Relaxed point defects in TiNb7N12 (Pmm2)

Each is one defect in a periodic cell, named by the atoms that it adds and removes. Nearby atoms may have rearranged, and its site needn't be the most stable one. Unless it was free, the lattice is the bulk crystal's, which may come from another functional.

One N vacancy (N47Nb28Ti4), relaxed in r2SCAN:
79
Lattice="-5.9204 -5.9198 5.814 5.9204 -5.9198 5.814 5.9204 5.9198 5.814" pbc="T T T"
N -1.438 -2.955 2.905
N 1.444 -2.978 2.956
Nb 1.493 -4.471 4.401
Nb -4.42 -4.433 4.383
Nb -1.495 -4.44 4.394
Nb 4.41 -4.436 4.394
Nb 4.439 -1.473 4.377
Nb 4.439 1.473 4.377
Nb 1.495 -1.551 4.56
N 0.113 0 4.646
N 2.88 0 4.746
N -2.978 -2.982 5.027
N -0.012 -2.978 4.996
N 2.974 -2.977 5.019
N -1.463 -4.436 6.622
N 1.471 -4.44 6.643
N 4.446 -4.436 6.623
N -1.432 -1.452 6.615
N 1.472 -1.471 6.649
N 4.422 -1.461 6.616
N 1.472 1.471 6.649
N 4.422 1.461 6.616
N 4.446 4.436 6.623
Ti 5.823 -5.92 6.935
N -4.462 -4.537 6.881
Nb -2.865 -5.92 7.129
Ti 0.036 -5.92 7.205
Nb -0.007 -2.974 7.205
Nb 5.923 -2.957 7.228
Ti 5.916 0 7.196
Nb 5.923 2.957 7.228
Nb 2.934 -5.92 7.266
Nb 2.969 -2.961 7.252
Nb 2.975 0 7.296
Nb 2.969 2.961 7.252
N -1.446 -8.877 8.718
N 1.441 -8.877 8.723
N -1.401 -5.92 8.664
N 1.443 -5.92 8.729
N 4.438 -5.92 8.68
N -1.446 -2.963 8.718
N 1.441 -2.962 8.723
N 4.482 -2.965 8.719
N 1.434 0 8.72
N 4.489 0 8.716
N 7.352 0 8.708
N 7.365 -2.942 8.77
Nb 1.496 -7.395 10.226
Nb 4.417 -7.391 10.188
Nb 1.496 -4.444 10.226
Nb 4.417 -4.449 10.188
Nb 1.5 -1.487 10.197
Nb 4.425 -1.48 10.208
Nb 10.33 -1.484 10.208
Nb 7.414 -1.449 10.215
Nb 7.415 -4.369 10.374
N 0.013 -8.905 10.812
N -0.013 -5.92 10.793
N 2.969 -5.92 10.826
N 0.013 -2.935 10.812
N 2.942 -2.938 10.841
N 5.908 -2.942 10.81
N 8.895 -2.943 10.833
N 0.006 0 10.765
N 2.953 0 10.819
N 5.913 0 10.796
N 8.883 0 10.822
N 4.488 -4.468 12.429
N 4.457 -1.484 12.436
N 1.464 -7.41 12.46
N 1.464 -4.429 12.46
N 7.391 -1.48 12.457
N 1.459 -1.383 12.695
Nb 5.913 -2.946 13.019
Nb 2.958 -8.867 13.084
Nb 2.957 -5.92 13.067
Ti 5.893 -5.92 13.081
Nb 2.958 -2.973 13.084
N 4.475 -5.92 14.529
